Relaxed surfaces of NaCd4Te6Cs3 (F222)

Miller indices refer to the conventional cell with roughly a = 6.9 Å, b = 19.9 Å, c = 15.4 Å. A slab's termination, or an adsorbate's site, needn't be the most stable one. Unless it was free, the lattice is the bulk crystal's, which may come from another functional.

A (133) slab (12 Cd, 9 Cs, 3 Na and 18 Te atoms), relaxed in r2SCAN+rVV10 with the first 14 atoms held:
42
Lattice="12.7867 0 0 4.7848 11.8214 0 0 0 25.2878" pbc="T T F"
Cd 0.566 0.317 11.726
Cd 10.654 4.27 11.705
Te 2.825 1.975 12.167
Te 13.011 5.837 12.362
Te 10.561 9.801 12.391
Cs 6.935 1.757 12.589
Cs 4.284 5.691 12.599
Cs 14.395 9.635 12.594
Te 10.995 1.611 12.826
Te 5.443 9.529 12.834
Te 8.394 5.413 12.984
Cd 10.502 7.193 13.363
Na 8.002 11.065 13.473
Cd 13.504 3.117 13.583
Cd 5.413 6.273 8.527
Te 7.567 8.055 8.467
Cd 15.471 10.234 8.773
Te 0.213 0.056 8.851
Te 10.722 4.165 8.903
Cs 1.699 3.862 9.063
Cs 9.078 11.793 9.147
Cs 11.652 7.864 9.247
Te 5.476 3.698 9.326
Te 15.779 7.571 9.281
Te 13.177 11.604 9.301
Cd 10.522 1.543 9.724
Na 8.054 5.241 9.835
Cd 5.619 9.156 10.071
Cd 10.573 10.078 15.217
Cd 13.292 5.966 15.275
Cs 6.987 7.513 15.822
Te 5.835 3.86 15.943
Cs 17.056 11.484 15.926
Te 15.561 7.626 15.993
Cs 9.608 3.541 16.057
Te 12.835 11.731 16.106
Te 10.966 7.368 16.336
Cd 5.266 1.312 16.436
Te 13.383 3.369 16.357
Cd 13.294 9.062 16.52
Te 8.292 11.071 16.56
Na 3.209 4.687 17.053

A (113) slab (12 Cd, 9 Cs, 3 Na and 18 Te atoms), relaxed in r2SCAN+rVV10 with the first 14 atoms held:
42
Lattice="10.658 0 0 -3.1731 12.3519 0 0 0 27.8294" pbc="T T F"
Cd 1.066 5.75 12.226
Te 2.156 8.443 12.299
Cs 1.098 12.342 12.566
Te 3.214 3.889 12.833
Cd 4.485 6.628 12.945
Te -1.942 10.234 13.607
Cs 0.004 1.631 13.909
Cd -0.174 8.169 14.206
Te -0.863 5.473 14.288
Te 4.139 11.739 14.838
Cd 3.246 9.048 14.924
Cs 6.423 3.28 15.259
Te 5.174 7.081 15.604
Na 6.427 9.865 15.593
Te 4.238 3.197 8.262
Cs 3.252 7.192 8.425
Te 2.254 11.146 8.533
Cd 3.254 0.475 8.706
Cd 6.251 1.333 9.219
Te 0.229 5.371 9.559
Te 0.931 0.541 10.074
Cd 1.86 3.195 10.132
Cs -1.031 9.019 10.147
Te 6.169 6.831 10.718
Cd 5.318 4.114 10.824
Cs 5.304 10.695 11.339
Te 7.387 2.227 11.517
Na 8.537 5.056 11.48
Te 3.219 1.042 16.318
Cd -1.232 10.838 16.403
Cs 2.162 4.757 16.678
Te 1.004 8.83 16.843
Cd 2.159 11.529 16.858
Te 9.571 2.774 17.431
Cs 8.382 6.521 17.674
Cd 8.914 0.165 17.852
Te 7.473 10.367 18.355
Cd 4.662 1.904 18.597
Cs 4.207 8.351 19.115
Te 5.189 4.487 19.151
Te 3.245 12.132 19.405
Na 7.623 2.757 19.712
